Relaxed structures from a DFT study of TiBr4 adsorbed on Ru(0001), with a full layer of H in fcc hollows

They can include metastable forms and reference structures, such as a clean host or a free molecule. Learned potentials proposed many of the starting structures, and made any amorphous part.

A slab (Br4H16Ru64Ti), relaxed in r2SCAN+rVV10 with the first 32 atoms held:
85
Lattice="10.788 0 0 -5.394 9.3427 0 0 0 28" pbc="T T F"
Ru 0 1.557 5
Ru 2.697 1.557 5
Ru 5.394 1.557 5
Ru 8.091 1.557 5
Ru -1.349 3.893 5
Ru 1.349 3.893 5
Ru 4.045 3.893 5
Ru 6.743 3.893 5
Ru -2.697 6.229 5
Ru 0 6.229 5
Ru 2.697 6.229 5
Ru 5.394 6.229 5
Ru -4.045 8.564 5
Ru -1.349 8.564 5
Ru 1.349 8.564 5
Ru 4.045 8.564 5
Ru 1.349 0.779 7.126
Ru 4.045 0.779 7.126
Ru 6.743 0.779 7.126
Ru 9.44 0.779 7.126
Ru 0 3.114 7.126
Ru 2.697 3.114 7.126
Ru 5.394 3.114 7.126
Ru 8.091 3.114 7.126
Ru -1.349 5.45 7.126
Ru 1.349 5.45 7.126
Ru 4.045 5.45 7.126
Ru 6.743 5.45 7.126
Ru -2.697 7.786 7.126
Ru 0 7.786 7.126
Ru 2.697 7.786 7.126
Ru 5.394 7.786 7.126
Ru 0.005 1.554 9.232
Ru 2.702 1.554 9.233
Ru 5.399 1.555 9.231
Ru 8.096 1.555 9.232
Ru -1.344 3.889 9.231
Ru 1.353 3.891 9.231
Ru 4.051 3.89 9.23
Ru 6.748 3.89 9.232
Ru -2.692 6.226 9.232
Ru 0.005 6.225 9.232
Ru 2.702 6.226 9.233
Ru 5.399 6.225 9.231
Ru -4.04 8.561 9.235
Ru -1.343 8.562 9.233
Ru 1.354 8.562 9.231
Ru 4.05 8.562 9.232
Ru 1.357 0.774 11.338
Ru 4.051 0.772 11.335
Ru 6.75 0.774 11.337
Ru 9.446 0.774 11.338
Ru 0.007 3.111 11.337
Ru 2.704 3.112 11.336
Ru 5.403 3.112 11.335
Ru 8.099 3.111 11.338
Ru -1.341 5.444 11.337
Ru 1.356 5.445 11.337
Ru 4.053 5.446 11.337
Ru 6.75 5.445 11.338
Ru -2.691 7.783 11.337
Ru 0.009 7.782 11.336
Ru 2.704 7.782 11.338
Ru 5.402 7.78 11.338
H -1.336 2.328 12.375
H 1.362 2.345 12.365
H 4.05 2.341 12.357
H 6.751 2.328 12.373
H -2.687 4.67 12.375
H 0.008 4.665 12.376
H 2.707 4.666 12.374
H 5.405 4.665 12.375
H -1.326 6.995 12.358
H 1.359 7 12.374
H 4.055 7 12.374
H 6.743 6.997 12.371
H -2.681 9.34 12.372
H 0.012 9.333 12.371
H 2.707 9.34 12.375
H 5.393 9.327 12.364
Br 0.8 1.047 15.22
Br -2.305 7.37 15.231
Br 4.57 1.519 15.259
Ti 2.813 0.198 16.015
Br 2.785 0.189 18.335

A slab (Br4H16Ru64Ti), relaxed in rev-vdW-DF2 with the first 32 atoms held:
85
Lattice="10.8452 0 0 -5.4226 9.3922 0 0 0 28.1484" pbc="T T F"
Ru 0 1.565 5.027
Ru 2.711 1.565 5.027
Ru 5.423 1.565 5.027
Ru 8.134 1.565 5.027
Ru -1.356 3.914 5.027
Ru 1.356 3.914 5.027
Ru 4.066 3.914 5.027
Ru 6.779 3.914 5.027
Ru -2.711 6.262 5.027
Ru 0 6.262 5.027
Ru 2.711 6.262 5.027
Ru 5.423 6.262 5.027
Ru -4.066 8.609 5.027
Ru -1.356 8.609 5.027
Ru 1.356 8.609 5.027
Ru 4.066 8.609 5.027
Ru 1.356 0.783 7.164
Ru 4.066 0.783 7.164
Ru 6.779 0.783 7.164
Ru 9.49 0.783 7.164
Ru 0 3.131 7.164
Ru 2.711 3.131 7.164
Ru 5.423 3.131 7.164
Ru 8.134 3.131 7.164
Ru -1.356 5.479 7.164
Ru 1.356 5.479 7.164
Ru 4.066 5.479 7.164
Ru 6.779 5.479 7.164
Ru -2.711 7.827 7.164
Ru 0 7.827 7.164
Ru 2.711 7.827 7.164
Ru 5.423 7.827 7.164
Ru 0.005 1.563 9.28
Ru 2.716 1.563 9.282
Ru 5.428 1.563 9.28
Ru 8.139 1.563 9.28
Ru -1.351 3.911 9.28
Ru 1.36 3.911 9.28
Ru 4.072 3.911 9.28
Ru 6.784 3.91 9.28
Ru -2.706 6.259 9.28
Ru 0.005 6.258 9.28
Ru 2.716 6.259 9.281
Ru 5.428 6.258 9.28
Ru -4.062 8.607 9.282
Ru -1.351 8.607 9.282
Ru 1.361 8.607 9.28
Ru 4.072 8.607 9.28
Ru 1.364 0.778 11.395
Ru 4.073 0.778 11.395
Ru 6.786 0.779 11.395
Ru 9.496 0.779 11.395
Ru 0.007 3.128 11.395
Ru 2.718 3.127 11.396
Ru 5.43 3.128 11.395
Ru 8.141 3.127 11.397
Ru -1.348 5.474 11.395
Ru 1.362 5.475 11.396
Ru 4.074 5.475 11.396
Ru 6.784 5.474 11.395
Ru -2.704 7.824 11.395
Ru 0.007 7.823 11.396
Ru 2.718 7.823 11.396
Ru 5.429 7.823 11.396
H -1.344 2.342 12.442
H 6.785 2.341 12.442
H 1.368 2.353 12.436
H 4.073 2.353 12.435
H -2.702 4.694 12.442
H 0.008 4.69 12.442
H 2.72 4.691 12.442
H 5.433 4.69 12.442
H -1.337 7.037 12.436
H 1.364 7.04 12.442
H 4.077 7.039 12.442
H 6.777 7.037 12.435
H -2.702 9.387 12.438
H 0.016 9.38 12.435
H 2.721 9.388 12.442
H 5.424 9.379 12.435
Br 0.81 1.084 15.343
Br 4.614 1.082 15.343
Br -2.712 7.181 15.343
Ti -2.712 9.377 16.132
Br -2.712 9.377 18.461

A slab (Br4H16Ru64Ti), relaxed in vdW-DF2 with the first 32 atoms held:
85
Lattice="11.1785 0 0 -5.5893 9.6809 0 0 0 29.0136" pbc="T T F"
Ru 0 1.613 5.181
Ru 2.795 1.613 5.181
Ru 5.589 1.613 5.181
Ru 8.384 1.613 5.181
Ru -1.398 4.034 5.181
Ru 1.398 4.034 5.181
Ru 4.191 4.034 5.181
Ru 6.987 4.034 5.181
Ru -2.795 6.455 5.181
Ru 0 6.455 5.181
Ru 2.795 6.455 5.181
Ru 5.589 6.455 5.181
Ru -4.191 8.874 5.181
Ru -1.398 8.874 5.181
Ru 1.398 8.874 5.181
Ru 4.191 8.874 5.181
Ru 1.398 0.807 7.384
Ru 4.191 0.807 7.384
Ru 6.987 0.807 7.384
Ru 9.782 0.807 7.384
Ru 0 3.227 7.384
Ru 2.795 3.227 7.384
Ru 5.589 3.227 7.384
Ru 8.384 3.227 7.384
Ru -1.398 5.647 7.384
Ru 1.398 5.647 7.384
Ru 4.191 5.647 7.384
Ru 6.987 5.647 7.384
Ru -2.795 8.068 7.384
Ru 0 8.068 7.384
Ru 2.795 8.068 7.384
Ru 5.589 8.068 7.384
Ru 0.005 1.611 9.565
Ru 2.8 1.611 9.567
Ru 5.595 1.611 9.565
Ru 8.389 1.611 9.566
Ru -1.392 4.031 9.566
Ru 1.402 4.031 9.566
Ru 4.198 4.031 9.565
Ru 6.992 4.03 9.566
Ru -2.789 6.451 9.565
Ru 0.006 6.45 9.565
Ru 2.8 6.451 9.567
Ru 5.595 6.451 9.565
Ru -4.187 8.871 9.567
Ru -1.392 8.871 9.567
Ru 1.403 8.871 9.566
Ru 4.197 8.871 9.566
Ru 1.405 0.803 11.745
Ru 4.197 0.803 11.745
Ru 6.994 0.803 11.747
Ru 9.787 0.803 11.747
Ru 0.006 3.224 11.747
Ru 2.801 3.224 11.748
Ru 5.596 3.225 11.747
Ru 8.39 3.224 11.748
Ru -1.39 5.643 11.747
Ru 1.403 5.644 11.748
Ru 4.199 5.644 11.748
Ru 6.992 5.643 11.747
Ru -2.788 8.065 11.745
Ru 0.007 8.064 11.748
Ru 2.801 8.064 11.748
Ru 5.595 8.064 11.748
H -1.389 2.416 12.771
H 1.406 2.425 12.764
H 4.195 2.425 12.764
H 6.99 2.416 12.771
H -2.789 4.84 12.771
H 0.005 4.837 12.771
H 2.8 4.837 12.771
H 5.596 4.837 12.772
H -1.384 7.256 12.764
H 1.403 7.258 12.771
H 4.198 7.258 12.77
H 6.985 7.256 12.764
H -2.788 9.678 12.765
H 0.011 9.672 12.764
H 2.801 9.679 12.771
H 5.59 9.672 12.764
Br 0.863 1.123 15.847
Br 4.739 1.121 15.848
Br -2.79 7.446 15.849
Ti 2.8 0.003 16.649
Br 2.8 0.004 19.021
